Relaxed structures: I4/mcm Mo5Si3(110) on P3121 Te(10-10)

4 cells of Mo5Si3(110) on 5 of Te(10-10), with [1-1-1] along [1-21-3]; the film is strained by +3.6% and −3.8% in the plane and −0.1% along its normal. The learned potential PET-MAD placed the film on the substrate, for up to three pairs of terminations. DFT then relaxed up to 6 Å on each side of the interface, with the rest of the substrate held and the rest of the film rigid, and the same atoms of each slab alone.

The interface (80 Mo, 48 Si and 90 Te atoms), relaxed in r2SCAN+rVV10:
218
Lattice="4.4666 5.9503 0 -13.3997 11.9007 0 0 0 50.4" pbc="T T F"
Te -6.184 5.838 7.037
Te -1.718 5.838 7.037
Te 2.749 5.838 7.037
Te -10.651 11.788 7.037
Te -6.184 11.788 7.037
Te 1.069 1.902 7.949
Te -7.864 7.852 7.949
Te -3.398 7.852 7.949
Te 1.069 7.852 7.949
Te -7.864 13.802 7.949
Te -1.65 3.876 9.061
Te 2.817 3.876 9.061
Te -10.583 9.827 9.061
Te -6.116 9.827 9.061
Te -1.65 9.826 9.061
Te -3.894 5.936 10.957
Te 0.573 5.936 10.957
Te -12.827 11.886 10.957
Te -8.36 11.886 10.957
Te -3.894 11.886 10.957
Te -1.185 1.983 11.97
Te -5.651 7.934 11.97
Te -1.185 7.934 11.97
Te -10.118 13.884 11.97
Te -5.651 13.884 11.97
Te -3.874 3.967 12.997
Te 0.592 3.967 12.997
Te -8.341 9.917 12.997
Te -3.874 9.917 12.997
Te -8.341 15.868 12.997
Te -6.107 5.95 14.812
Te -1.641 5.95 14.812
Te 2.826 5.95 14.812
Te -10.574 11.901 14.812
Te -6.107 11.901 14.812
Te 1.048 1.983 15.839
Te -7.885 7.934 15.839
Te -3.418 7.934 15.839
Te 1.048 7.934 15.839
Te -7.885 13.884 15.839
Te -1.641 3.967 16.865
Te 2.826 3.967 16.865
Te -10.574 9.917 16.865
Te -6.107 9.917 16.865
Te -1.641 9.917 16.865
Te -3.874 5.95 18.681
Te 0.592 5.95 18.681
Te -12.807 11.901 18.681
Te -8.341 11.901 18.681
Te -3.874 11.901 18.681
Te -1.185 1.983 19.707
Te -5.651 7.934 19.707
Te -1.185 7.934 19.707
Te -10.118 13.884 19.707
Te -5.651 13.884 19.707
Te -3.874 3.967 20.733
Te 0.592 3.967 20.733
Te -8.341 9.917 20.733
Te -3.874 9.917 20.733
Te -8.341 15.868 20.733
Te -6.107 5.95 22.549
Te -1.641 5.95 22.549
Te 2.826 5.95 22.549
Te -10.574 11.901 22.549
Te -6.107 11.901 22.549
Te 1.048 1.983 23.575
Te -7.885 7.934 23.575
Te -3.418 7.934 23.575
Te 1.048 7.934 23.575
Te -7.885 13.884 23.575
Te 2.863 3.955 24.495
Te -6.137 9.917 24.524
Te -1.312 4.377 24.742
Te -10.41 10.03 24.701
Te -1.369 10.376 24.792
Te -4.134 6.72 25.887
Te 0.326 6.669 25.871
Te -10.645 11.831 26.671
Te -6.069 12.931 26.977
Te -1.86 4.215 27.923
Te -0.96 1.606 28.033
Te -3.783 12.062 28.425
Te -8.399 13.621 28.449
Te 1.672 3.171 28.593
Te -4.806 4.971 28.615
Te -8.864 9.96 29.45
Te 0.873 6.83 29.458
Te -2.195 7.796 29.507
Te -5.772 8.953 29.5
Te -8.25 17.215 29.58
Mo 0.142 1.92 30.707
Si -1.664 3.977 30.713
Mo -7.963 7.494 30.802
Mo 0.043 9.285 30.798
Si -1.777 11.368 30.837
Mo 0.998 4.493 30.868
Mo -3.589 5.891 30.881
Mo -4.389 10.914 30.858
Mo -8.807 12.325 30.864
Si -6.173 12.841 30.909
Si -10.571 14.352 30.85
Mo -7.948 14.84 30.903
Mo 3.532 4.79 31.838
Mo -0.974 6.282 31.78
Mo 2.033 7.625 31.813
Mo -9.897 9.19 31.835
Mo -6.945 10.482 31.755
Mo -11.359 12.086 31.831
Mo -5.426 7.67 31.879
Mo -2.482 9.094 31.882
Si -0.205 0.978 33.114
Mo -0.569 3.599 33.149
Mo -2.809 4.298 33.144
Mo 1.675 2.849 33.205
Mo -5.068 5.046 33.186
Si 1.286 5.507 33.169
Si -3.178 6.94 33.18
Si -7.678 8.402 33.181
Si -0.216 8.369 33.165
Si -4.714 9.841 33.177
Si -9.166 11.329 33.186
Mo -2.825 11.731 33.209
Mo -5.065 12.47 33.229
Mo -7.293 13.191 33.224
Mo -9.498 14.009 33.222
Si -7.617 15.881 33.191
Mo 3.56 4.846 34.491
Mo -0.91 6.321 34.495
Mo 1.996 7.541 34.513
Mo -5.386 7.779 34.536
Mo -2.496 9.004 34.536
Mo -9.856 9.277 34.525
Mo -6.974 10.456 34.47
Mo -11.414 12.002 34.516
Si -1.698 3.952 35.461
Si -1.703 11.366 35.491
Si -6.175 12.849 35.5
Si -10.632 14.36 35.498
Mo 0.073 1.862 35.561
Mo 0.987 4.525 35.559
Mo -3.481 6.009 35.571
Mo -7.949 7.503 35.585
Mo 0.082 9.289 35.562
Mo -4.399 10.768 35.581
Mo -8.857 12.258 35.59
Mo -7.946 14.946 35.587
Si 2.763 6.165 36.574
Si 0.53 6.909 36.575
Si -1.704 7.653 36.574
Si -3.937 8.397 36.575
Si -6.17 9.141 36.574
Si -8.403 9.884 36.575
Si -10.637 10.628 36.574
Si -8.403 17.322 36.575
Mo -2.145 2.601 37.576
Mo -1.259 5.266 37.578
Mo -5.725 6.753 37.578
Mo -2.145 10.039 37.576
Mo -6.612 11.527 37.576
Mo -11.079 13.014 37.576
Mo -5.725 14.191 37.578
Mo -10.192 15.679 37.578
Si 0.53 3.189 37.682
Si -3.937 4.677 37.682
Si -3.937 12.115 37.682
Si -8.403 13.603 37.682
Mo -0.254 0.832 38.624
Mo 1.317 5.546 38.624
Mo -3.15 7.034 38.624
Mo -0.254 8.27 38.624
Mo -7.617 8.521 38.624
Mo -4.721 9.757 38.624
Mo -9.187 11.245 38.624
Mo -7.617 15.959 38.624
Mo 1.644 2.82 39.958
Mo -0.582 3.56 39.96
Mo -2.823 4.308 39.958
Si 3.518 4.704 39.968
Mo -5.049 5.047 39.96
Si -0.948 6.191 39.968
Si 2.011 7.627 39.968
Si -5.415 7.679 39.968
Si -2.456 9.114 39.968
Si -9.881 9.167 39.968
Si -6.922 10.602 39.968
Mo -2.823 11.746 39.958
Si -11.389 12.09 39.968
Mo -5.049 12.485 39.96
Mo -7.289 13.233 39.958
Mo -9.515 13.973 39.96
Mo -0.24 0.875 41.342
Mo 1.304 5.507 41.341
Mo -3.162 6.994 41.341
Mo -0.24 8.313 41.342
Mo -7.629 8.482 41.341
Mo -4.707 9.8 41.342
Mo -9.173 11.288 41.342
Mo -7.629 15.92 41.341
Mo -2.135 2.625 42.311
Si 0.534 3.189 42.346
Si -3.932 4.676 42.346
Mo -1.263 5.248 42.311
Mo -5.729 6.736 42.311
Mo -2.135 10.063 42.311
Mo -6.602 11.551 42.311
Si -3.932 12.114 42.346
Mo -11.068 13.039 42.311
Si -8.399 13.602 42.346
Mo -5.729 14.174 42.311
Mo -10.196 15.661 42.311
Si 2.763 6.168 43.363
Si 0.528 6.913 43.361
Si -1.704 7.656 43.363
Si -3.938 8.4 43.361
Si -6.17 9.144 43.363
Si -8.405 9.888 43.361
Si -10.637 10.631 43.363
Si -8.405 17.326 43.361

The strained slab of I4/mcm Mo5Si3(110) alone (80 Mo and 48 Si atoms), relaxed in r2SCAN+rVV10:
128
Lattice="4.4666 5.9503 0 -13.3997 11.9007 0 0 0 25.6" pbc="T T F"
Si -1.704 3.938 6.444
Si -1.704 11.376 6.444
Si -6.171 12.864 6.444
Si -10.637 14.351 6.444
Mo 0.134 2 6.7
Mo 0.924 4.388 6.701
Mo -3.542 5.875 6.702
Mo -8.009 7.363 6.701
Mo 0.133 9.437 6.7
Mo -4.333 10.925 6.7
Mo -8.8 12.412 6.7
Mo -8.009 14.801 6.702
Mo 3.506 4.788 7.604
Mo -0.96 6.275 7.604
Mo 2.018 7.552 7.604
Mo -5.427 7.763 7.604
Mo -2.448 9.039 7.604
Mo -9.893 9.251 7.604
Mo -6.915 10.527 7.604
Mo -11.381 12.014 7.604
Si -0.214 0.93 8.902
Mo 1.655 2.806 8.931
Mo -0.597 3.582 8.931
Mo -2.812 4.294 8.931
Mo -5.063 5.069 8.931
Si 1.272 5.459 8.902
Si -3.194 6.947 8.902
Si -7.661 8.434 8.902
Si -0.214 8.368 8.902
Si -4.681 9.855 8.902
Si -9.147 11.343 8.902
Mo -2.812 11.732 8.931
Mo -5.063 12.507 8.931
Mo -7.278 13.219 8.931
Mo -9.53 13.995 8.931
Si -7.661 15.872 8.902
Mo 3.543 4.817 10.216
Mo -0.924 6.304 10.216
Mo 1.981 7.522 10.217
Mo -5.39 7.792 10.216
Mo -2.486 9.009 10.217
Mo -9.857 9.279 10.216
Mo -6.952 10.497 10.217
Mo -11.419 11.984 10.217
Si -1.704 3.938 11.225
Si -1.704 11.376 11.225
Si -6.171 12.863 11.225
Si -10.637 14.351 11.225
Mo 0.076 1.846 11.291
Mo 0.982 4.54 11.289
Mo -3.485 6.028 11.289
Mo -7.951 7.516 11.289
Mo 0.076 9.284 11.291
Mo -4.391 10.772 11.291
Mo -8.857 12.259 11.291
Mo -7.951 14.953 11.289
Si 2.761 6.169 12.303
Si 0.528 6.912 12.304
Si -1.706 7.656 12.303
Si -3.939 8.4 12.304
Si -6.172 9.144 12.303
Si -8.405 9.888 12.304
Si -10.639 10.632 12.303
Si -8.405 17.325 12.304
Mo -2.147 2.604 13.305
Mo -1.26 5.269 13.307
Mo -5.727 6.756 13.307
Mo -2.147 10.042 13.305
Mo -6.614 11.53 13.305
Mo -11.08 13.018 13.305
Mo -5.727 14.194 13.307
Mo -10.194 15.682 13.307
Si 0.528 3.193 13.411
Si -3.939 4.68 13.411
Si -3.939 12.118 13.411
Si -8.405 13.606 13.411
Mo -0.256 0.835 14.353
Mo 1.315 5.549 14.353
Mo -3.152 7.037 14.353
Mo -0.256 8.273 14.353
Mo -7.618 8.524 14.353
Mo -4.722 9.761 14.353
Mo -9.189 11.248 14.353
Mo -7.618 15.962 14.353
Mo 1.642 2.823 15.687
Mo -0.584 3.563 15.689
Mo -2.824 4.311 15.687
Si 3.517 4.707 15.697
Mo -5.05 5.05 15.689
Si -0.95 6.195 15.697
Si 2.009 7.63 15.697
Si -5.417 7.682 15.697
Si -2.457 9.118 15.697
Si -9.883 9.17 15.697
Si -6.924 10.605 15.697
Mo -2.824 11.749 15.687
Si -11.39 12.093 15.697
Mo -5.05 12.488 15.689
Mo -7.291 13.237 15.687
Mo -9.517 13.976 15.689
Mo -0.242 0.878 17.071
Mo 1.303 5.51 17.07
Mo -3.164 6.997 17.07
Mo -0.242 8.316 17.071
Mo -7.63 8.485 17.07
Mo -4.708 9.803 17.071
Mo -9.175 11.291 17.071
Mo -7.63 15.923 17.07
Mo -2.137 2.629 18.04
Mo -1.264 5.252 18.04
Mo -5.731 6.739 18.04
Mo -2.137 10.066 18.04
Mo -6.604 11.554 18.04
Mo -11.07 13.042 18.04
Mo -5.731 14.177 18.04
Mo -10.197 15.665 18.04
Si 0.533 3.192 18.075
Si -3.934 4.679 18.075
Si -3.934 12.117 18.075
Si -8.4 13.605 18.075
Si 2.761 6.172 19.092
Si 0.527 6.916 19.09
Si -1.705 7.659 19.092
Si -3.94 8.403 19.09
Si -6.172 9.147 19.092
Si -8.406 9.891 19.09
Si -10.638 10.634 19.092
Si -8.406 17.329 19.09

The interface (80 Mo, 48 Si and 90 Te atoms), relaxed in r2SCAN+rVV10:
218
Lattice="4.4666 5.9503 0 -13.3997 11.9007 0 0 0 50.4" pbc="T T F"
Te -6.184 5.838 7.071
Te -1.718 5.838 7.071
Te 2.749 5.838 7.071
Te -10.651 11.788 7.071
Te -6.184 11.788 7.071
Te 1.069 1.902 7.984
Te -7.864 7.852 7.984
Te -3.398 7.852 7.984
Te 1.069 7.852 7.984
Te -7.864 13.802 7.984
Te -1.65 3.876 9.095
Te 2.817 3.876 9.095
Te -10.583 9.827 9.095
Te -6.116 9.827 9.095
Te -1.65 9.826 9.095
Te -3.894 5.936 10.991
Te 0.573 5.936 10.991
Te -12.827 11.886 10.991
Te -8.36 11.886 10.991
Te -3.894 11.886 10.991
Te -1.185 1.983 12.005
Te -5.651 7.934 12.005
Te -1.185 7.934 12.005
Te -10.118 13.884 12.005
Te -5.651 13.884 12.005
Te -3.874 3.967 13.031
Te 0.592 3.967 13.031
Te -8.341 9.917 13.031
Te -3.874 9.917 13.031
Te -8.341 15.868 13.031
Te -6.107 5.95 14.847
Te -1.641 5.95 14.847
Te 2.826 5.95 14.847
Te -10.574 11.901 14.847
Te -6.107 11.901 14.847
Te 1.048 1.983 15.873
Te -7.885 7.934 15.873
Te -3.418 7.934 15.873
Te 1.048 7.934 15.873
Te -7.885 13.884 15.873
Te -1.641 3.967 16.899
Te 2.826 3.967 16.899
Te -10.574 9.917 16.899
Te -6.107 9.917 16.899
Te -1.641 9.917 16.899
Te -3.874 5.95 18.715
Te 0.592 5.95 18.715
Te -12.807 11.901 18.715
Te -8.341 11.901 18.715
Te -3.874 11.901 18.715
Te -1.185 1.983 19.741
Te -5.651 7.934 19.741
Te -1.185 7.934 19.741
Te -10.118 13.884 19.741
Te -5.651 13.884 19.741
Te -3.874 3.967 20.767
Te 0.592 3.967 20.767
Te -8.341 9.917 20.767
Te -3.874 9.917 20.767
Te -8.341 15.868 20.767
Te -6.107 5.95 22.583
Te -1.641 5.95 22.583
Te 2.826 5.95 22.583
Te -10.574 11.901 22.583
Te -6.107 11.901 22.583
Te 1.048 1.983 23.609
Te -7.885 7.934 23.609
Te -3.418 7.934 23.609
Te 1.048 7.934 23.609
Te -7.885 13.884 23.609
Te 2.829 3.947 24.574
Te -1.609 3.969 24.562
Te -1.597 9.89 24.601
Te -10.731 9.999 24.658
Te -6.218 10.065 24.715
Te 0.667 5.585 26.408
Te -3.749 5.951 26.412
Te -4.075 11.584 26.35
Te -9.331 12.548 26.916
Te 2.916 7.112 27.073
Te -5.968 7.269 27.417
Te -4.902 13.875 27.672
Te -11.45 13.869 28.111
Te -8.805 17.034 28.074
Te -3.399 3.734 28.221
Te -0.883 7.153 28.291
Te -3.093 9.557 28.737
Te -7.549 10.974 28.775
Te 0.65 4.487 29.685
Te -7.564 14.601 29.69
Si -10.21 15.555 29.876
Si -1.96 5.441 29.978
Si -5.906 6.764 29.958
Si -8.319 7.457 29.999
Si -1.489 1.525 30.941
Mo 1.261 1.979 30.948
Mo -8.584 17.356 30.95
Mo -3.293 3.559 30.993
Mo 0.281 6.994 30.955
Mo -4.172 8.441 31.02
Si -1.452 8.997 30.977
Si -5.887 10.432 31.022
Mo -3.245 11.075 30.969
Si -10.393 11.904 31.043
Mo -8.638 9.827 31.051
Mo -7.758 12.349 31.093
Mo 2.25 5.141 31.925
Mo -0.729 3.838 31.963
Mo -5.17 5.373 31.984
Mo -2.251 6.693 32.034
Mo -6.705 8.148 31.977
Mo -5.189 12.768 32.041
Mo -9.585 14.252 31.955
Mo -6.663 15.584 32.019
Mo -0.353 1.17 33.316
Si 1.526 3.026 33.3
Si -2.942 4.524 33.328
Si 0.026 5.977 33.309
Mo 1.894 7.829 33.333
Mo -2.564 9.324 33.322
Si -2.952 11.957 33.346
Si -8.915 16.397 33.311
Si -4.466 7.458 33.362
Mo -0.346 8.614 33.358
Si -8.946 8.934 33.385
Mo -4.819 10.072 33.38
Mo -7.057 10.767 33.35
Mo -9.279 11.588 33.395
Mo -11.508 12.303 33.363
Si -7.399 13.458 33.369
Mo -0.674 3.91 34.649
Mo 2.216 5.09 34.64
Mo -9.607 14.334 34.65
Mo -5.147 5.374 34.676
Mo -2.25 6.591 34.701
Mo -6.726 8.047 34.686
Mo -5.157 12.812 34.691
Mo -6.713 15.531 34.706
Si -1.454 1.519 35.627
Si -1.473 8.965 35.644
Mo 1.215 2.107 35.746
Mo -3.251 3.594 35.746
Mo 0.326 6.883 35.746
Mo -4.141 8.371 35.746
Mo -8.607 9.859 35.746
Si -5.934 10.438 35.653
Mo -3.251 11.032 35.746
Si -10.402 11.952 35.659
Mo -7.718 12.52 35.746
Mo -8.607 17.297 35.746
Si 0.769 4.495 36.748
Si -1.465 5.239 36.747
Si -3.698 5.983 36.748
Si -5.931 6.727 36.747
Si -8.164 7.47 36.748
Si -5.931 14.165 36.747
Si -8.164 14.908 36.748
Si -10.398 15.652 36.747
Mo 2.56 6.138 37.749
Mo -1.906 7.625 37.749
Mo -6.373 9.113 37.749
Mo -10.839 10.6 37.749
Mo -1.02 2.852 37.751
Mo -1.02 10.29 37.751
Mo -5.486 11.777 37.751
Mo -9.953 13.265 37.751
Si 0.769 8.213 37.855
Si -3.698 9.701 37.855
Si -8.164 11.189 37.855
Si -12.631 12.676 37.855
Mo 1.559 3.134 38.801
Mo -2.908 4.621 38.801
Mo -0.018 5.856 38.802
Mo -4.485 7.343 38.802
Mo -8.951 8.831 38.802
Mo -2.907 12.059 38.801
Mo -7.374 13.547 38.801
Mo -8.951 16.269 38.802
Mo -0.339 1.149 40.136
Si -0.685 3.768 40.134
Si 2.223 5.223 40.136
Si -5.152 5.255 40.134
Si -2.243 6.711 40.136
Mo 1.879 7.839 40.133
Si -6.71 8.199 40.136
Mo -0.339 8.587 40.136
Mo -2.587 9.326 40.133
Mo -4.806 10.075 40.136
Mo -7.054 10.814 40.133
Mo -9.273 11.562 40.136
Mo -11.52 12.301 40.133
Si -5.152 12.693 40.134
Si -9.618 14.181 40.134
Si -6.71 15.637 40.136
Mo 1.611 3.08 41.497
Mo -2.856 4.567 41.497
Mo -0.071 5.911 41.504
Mo -4.538 7.398 41.504
Mo -9.005 8.886 41.504
Mo -2.856 12.005 41.497
Mo -7.322 13.493 41.497
Mo -9.005 16.324 41.504
Mo -0.971 2.852 42.445
Mo 2.53 6.148 42.445
Mo -1.936 7.636 42.445
Mo -6.403 9.123 42.445
Mo -0.971 10.29 42.445
Mo -10.869 10.611 42.445
Mo -5.437 11.777 42.445
Mo -9.904 13.265 42.445
Si 0.779 8.213 42.501
Si -3.688 9.7 42.501
Si -8.154 11.188 42.501
Si -12.621 12.675 42.501
Si 0.781 4.498 43.405
Si -3.686 5.986 43.405
Si -8.152 7.473 43.405
Si -8.152 14.911 43.405

The strained slab of I4/mcm Mo5Si3(110) alone (80 Mo and 48 Si atoms), relaxed in r2SCAN+rVV10:
128
Lattice="4.4666 5.9503 0 -13.3997 11.9007 0 0 0 26.88" pbc="T T F"
Si -1.35 5.222 6.771
Si -5.816 6.71 6.771
Si -5.816 14.148 6.771
Si -10.283 15.635 6.771
Si -1.35 1.503 7.61
Si -1.35 8.941 7.61
Si -5.817 10.429 7.61
Si -10.283 11.916 7.61
Mo 1.392 2.091 7.769
Mo -3.074 3.579 7.769
Mo 0.374 6.865 7.769
Mo -4.092 8.353 7.769
Mo -8.559 9.841 7.769
Mo -3.074 11.017 7.769
Mo -7.541 12.504 7.769
Mo -8.558 17.279 7.769
Mo -0.479 3.859 8.692
Mo 2.245 5.097 8.691
Mo -4.946 5.347 8.692
Mo -2.221 6.585 8.692
Mo -6.688 8.072 8.691
Mo -4.946 12.784 8.692
Mo -9.412 14.272 8.692
Mo -6.688 15.51 8.691
Mo -0.254 1.135 10.032
Mo 2.02 7.821 10.032
Mo -0.254 8.573 10.032
Mo -2.446 9.309 10.032
Mo -4.721 10.06 10.032
Mo -6.913 10.796 10.032
Mo -9.187 11.548 10.032
Mo -11.379 12.284 10.032
Si 1.663 2.988 10.058
Si -2.804 4.475 10.058
Si 0.103 5.968 10.057
Si -4.363 7.455 10.057
Si -8.83 8.943 10.057
Si -2.804 11.913 10.058
Si -7.27 13.401 10.057
Si -8.83 16.381 10.057
Mo -0.558 3.864 11.358
Mo 2.324 5.091 11.358
Mo -5.024 5.352 11.358
Mo -2.142 6.579 11.358
Mo -6.609 8.067 11.358
Mo -5.024 12.79 11.358
Mo -9.491 14.277 11.358
Mo -6.609 15.505 11.358
Si -1.35 1.503 12.341
Si -1.35 8.941 12.341
Si -5.816 10.428 12.341
Si -10.283 11.916 12.341
Mo 1.328 2.089 12.435
Mo -3.139 3.576 12.435
Mo 0.439 6.866 12.435
Mo -4.028 8.353 12.435
Mo -8.494 9.841 12.435
Mo -3.139 11.014 12.435
Mo -7.605 12.502 12.435
Mo -8.494 17.279 12.435
Si 0.881 4.477 13.437
Si -1.352 5.221 13.436
Si -3.585 5.965 13.437
Si -5.819 6.709 13.436
Si -8.052 7.452 13.437
Si -5.819 14.147 13.436
Si -8.052 14.89 13.437
Si -10.285 15.634 13.436
Mo -0.907 2.834 14.44
Mo 2.673 6.12 14.438
Mo -1.794 7.607 14.438
Mo -6.26 9.095 14.438
Mo -0.907 10.272 14.44
Mo -10.727 10.583 14.438
Mo -5.373 11.759 14.44
Mo -9.84 13.247 14.44
Si 0.881 8.196 14.543
Si -3.585 9.683 14.543
Si -8.052 11.171 14.543
Si -12.518 12.658 14.543
Mo 1.672 3.116 15.49
Mo -2.795 4.603 15.49
Mo 0.095 5.838 15.49
Mo -4.372 7.326 15.49
Mo -8.838 8.813 15.49
Mo -2.795 12.041 15.49
Mo -7.261 13.529 15.49
Mo -8.838 16.251 15.49
Mo -0.227 1.131 16.824
Si -0.573 3.75 16.823
Si -5.039 5.237 16.823
Si 2.336 5.206 16.824
Si -2.131 6.693 16.824
Mo 1.992 7.821 16.822
Si -6.597 8.181 16.824
Mo -0.227 8.569 16.824
Mo -2.474 9.308 16.822
Mo -4.693 10.057 16.824
Mo -6.941 10.796 16.822
Mo -9.16 11.544 16.824
Mo -11.408 12.283 16.822
Si -5.039 12.675 16.823
Si -9.506 14.163 16.823
Si -6.597 15.619 16.824
Mo 1.723 3.062 18.186
Mo -2.743 4.55 18.186
Mo 0.041 5.893 18.193
Mo -4.425 7.381 18.193
Mo -8.892 8.868 18.193
Mo -2.743 11.988 18.186
Mo -7.21 13.475 18.186
Mo -8.892 16.306 18.193
Mo -0.858 2.834 19.134
Mo 2.643 6.13 19.134
Mo -1.824 7.618 19.134
Mo -6.29 9.105 19.134
Mo -0.858 10.272 19.134
Mo -10.757 10.593 19.134
Mo -5.325 11.759 19.134
Mo -9.791 13.247 19.134
Si 0.892 8.195 19.19
Si -3.575 9.682 19.19
Si -8.041 11.17 19.19
Si -12.508 12.658 19.19
Si 0.894 4.48 20.093
Si -3.573 5.968 20.093
Si -8.039 7.455 20.093
Si -8.039 14.893 20.093

The interface (80 Mo, 48 Si and 90 Te atoms), relaxed in r2SCAN+rVV10:
218
Lattice="4.4666 5.9503 0 -13.3997 11.9007 0 0 0 50.4" pbc="T T F"
Te -6.184 5.838 7.189
Te -1.718 5.838 7.189
Te 2.749 5.838 7.189
Te -10.651 11.788 7.189
Te -6.184 11.788 7.189
Te 1.069 1.902 8.101
Te -7.864 7.852 8.101
Te -3.398 7.852 8.101
Te 1.069 7.852 8.101
Te -7.864 13.802 8.101
Te -1.65 3.876 9.213
Te 2.817 3.876 9.213
Te -10.583 9.827 9.213
Te -6.116 9.827 9.213
Te -1.65 9.826 9.213
Te -3.894 5.936 11.109
Te 0.573 5.936 11.109
Te -12.827 11.886 11.109
Te -8.36 11.886 11.109
Te -3.894 11.886 11.109
Te -1.185 1.983 12.123
Te -5.651 7.934 12.123
Te -1.185 7.934 12.123
Te -10.118 13.884 12.123
Te -5.651 13.884 12.123
Te -3.874 3.967 13.149
Te 0.592 3.967 13.149
Te -8.341 9.917 13.149
Te -3.874 9.917 13.149
Te -8.341 15.868 13.149
Te -6.107 5.95 14.965
Te -1.641 5.95 14.965
Te 2.826 5.95 14.965
Te -10.574 11.901 14.965
Te -6.107 11.901 14.965
Te 1.048 1.983 15.991
Te -7.885 7.934 15.991
Te -3.418 7.934 15.991
Te 1.048 7.934 15.991
Te -7.885 13.884 15.991
Te -1.641 3.967 17.017
Te 2.826 3.967 17.017
Te -10.574 9.917 17.017
Te -6.107 9.917 17.017
Te -1.641 9.917 17.017
Te -3.874 5.95 18.833
Te 0.592 5.95 18.833
Te -12.807 11.901 18.833
Te -8.341 11.901 18.833
Te -3.874 11.901 18.833
Te -1.185 1.983 19.859
Te -5.651 7.934 19.859
Te -1.185 7.934 19.859
Te -10.118 13.884 19.859
Te -5.651 13.884 19.859
Te -3.874 3.967 20.885
Te 0.592 3.967 20.885
Te -8.341 9.917 20.885
Te -3.874 9.917 20.885
Te -8.341 15.868 20.885
Te -6.107 5.95 22.701
Te -1.641 5.95 22.701
Te 2.826 5.95 22.701
Te -10.574 11.901 22.701
Te -6.107 11.901 22.701
Te 1.048 1.983 23.727
Te -7.885 7.934 23.727
Te -3.418 7.934 23.727
Te 1.048 7.934 23.727
Te -7.885 13.884 23.727
Te -1.59 4.007 24.742
Te 2.764 3.98 24.749
Te -6.053 9.944 24.762
Te -1.657 9.929 24.765
Te -10.642 9.964 24.758
Te 0.451 5.887 26.393
Te -4.064 12.098 26.487
Te -3.881 5.788 26.705
Te -8.356 11.379 26.684
Te -0.047 0.101 27.145
Te -1.509 7.534 27.428
Te -6.25 13.032 27.726
Te 0.201 2.692 28.009
Te -3.666 3.442 28.234
Te -9.613 13.45 28.31
Te -5.25 7.139 28.881
Te -3.453 9.836 29.009
Te -7.824 9.161 29.429
Te 1.415 5.985 29.532
Te -7.642 16.609 29.455
Si 0.405 2.603 30.625
Si -6.248 12.392 30.598
Si -8.514 13.059 30.642
Si -1.773 3.45 30.723
Si -4.033 4.149 30.685
Si -1.767 10.966 30.681
Si -10.742 13.863 30.741
Si -4.05 11.659 30.752
Mo -4.461 6.627 31.597
Mo -0.006 5.038 31.678
Si 2.776 5.63 31.709
Si -1.786 7.145 31.677
Mo 0.923 7.687 31.668
Mo -8.925 8.086 31.691
Si -6.197 8.635 31.69
Si -10.647 10.122 31.734
Mo -8 10.715 31.664
Mo -12.476 12.176 31.674
Mo -8.931 15.486 31.669
Mo -3.553 9.207 31.759
Mo -1.016 2.027 32.706
Mo 1.892 3.336 32.72
Mo -2.566 4.831 32.68
Mo -7.015 6.324 32.693
Mo -1.038 9.456 32.665
Mo -5.501 10.965 32.699
Mo -9.93 12.44 32.684
Mo -6.997 13.764 32.663
Si -4.769 5.658 34.025
Mo 1.586 6.029 34.027
Mo -0.667 6.774 34.045
Mo -2.886 7.503 34.044
Mo -7.35 8.988 34.039
Mo -11.81 10.492 34.045
Si -0.322 4.162 34.064
Mo 3.802 5.278 34.078
Mo -5.126 8.273 34.066
Si 1.189 8.658 34.052
Mo -9.586 9.753 34.079
Si -3.264 10.143 34.073
Si -7.734 11.631 34.062
Si -12.194 13.106 34.063
Si -4.773 13.083 34.063
Si -9.228 14.566 34.055
Mo -0.998 2.084 35.399
Mo 1.899 3.285 35.396
Mo -2.58 4.767 35.386
Mo -7.035 6.261 35.39
Mo -0.994 9.532 35.379
Mo -5.466 11.008 35.396
Mo -9.92 12.502 35.397
Mo -7.041 13.694 35.377
Si 2.686 5.659 36.349
Si -1.78 7.146 36.349
Si -6.247 8.634 36.349
Si -10.713 10.121 36.349
Mo 0.009 5.072 36.453
Mo -4.457 6.559 36.453
Mo 0.899 7.733 36.453
Mo -8.924 8.047 36.453
Mo -3.568 9.221 36.453
Mo -8.034 10.708 36.453
Mo -12.501 12.196 36.453
Mo -8.924 15.485 36.453
Si 0.452 2.684 37.455
Si -1.781 3.428 37.454
Si -4.014 4.171 37.455
Si -1.781 10.866 37.454
Si -4.014 11.609 37.455
Si -6.248 12.353 37.454
Si -8.481 13.097 37.455
Si -10.715 13.841 37.454
Mo 2.244 4.325 38.457
Mo -2.223 5.813 38.457
Si 0.453 6.404 38.527
Mo 3.133 6.994 38.458
Mo -6.689 7.3 38.457
Si -4.014 7.891 38.527
Mo -1.333 8.482 38.458
Si -8.481 9.379 38.527
Mo -5.8 9.969 38.458
Mo -10.267 11.457 38.458
Mo -6.689 14.738 38.457
Si -8.481 16.817 38.527
Mo -0.329 4.053 39.512
Mo -4.795 5.54 39.512
Mo 1.239 8.753 39.513
Mo -3.228 10.241 39.513
Mo -7.694 11.729 39.513
Mo -4.795 12.978 39.512
Mo -12.161 13.216 39.513
Mo -9.262 14.466 39.512
Si -1.02 1.99 40.849
Si 1.927 3.384 40.85
Si -2.539 4.871 40.85
Mo 3.811 5.287 40.828
Mo 1.565 6.035 40.827
Si -7.006 6.359 40.85
Mo -0.656 6.774 40.828
Mo -2.901 7.523 40.827
Mo -5.122 8.262 40.828
Mo -7.368 9.01 40.827
Si -1.02 9.428 40.849
Mo -9.589 9.749 40.828
Si -5.487 10.916 40.849
Si -9.953 12.403 40.849
Si -7.006 13.797 40.85
Mo -7.368 16.448 40.827
Mo -0.301 4.137 42.175
Mo -4.767 5.625 42.175
Mo 1.213 8.678 42.174
Mo -3.254 10.166 42.174
Mo -7.72 11.653 42.174
Mo -12.187 13.141 42.174
Mo -4.767 13.062 42.175
Mo -9.234 14.55 42.175
Mo 2.291 4.466 43.043
Mo -2.175 5.954 43.043
Mo 3.088 6.859 43.039
Mo -6.642 7.441 43.043
Mo -1.379 8.346 43.039
Mo -5.845 9.834 43.039
Mo -10.312 11.321 43.039
Mo -6.642 14.879 43.043
Si 0.457 6.404 43.251
Si -4.01 7.892 43.251
Si -8.476 9.38 43.251
Si -8.476 16.817 43.251
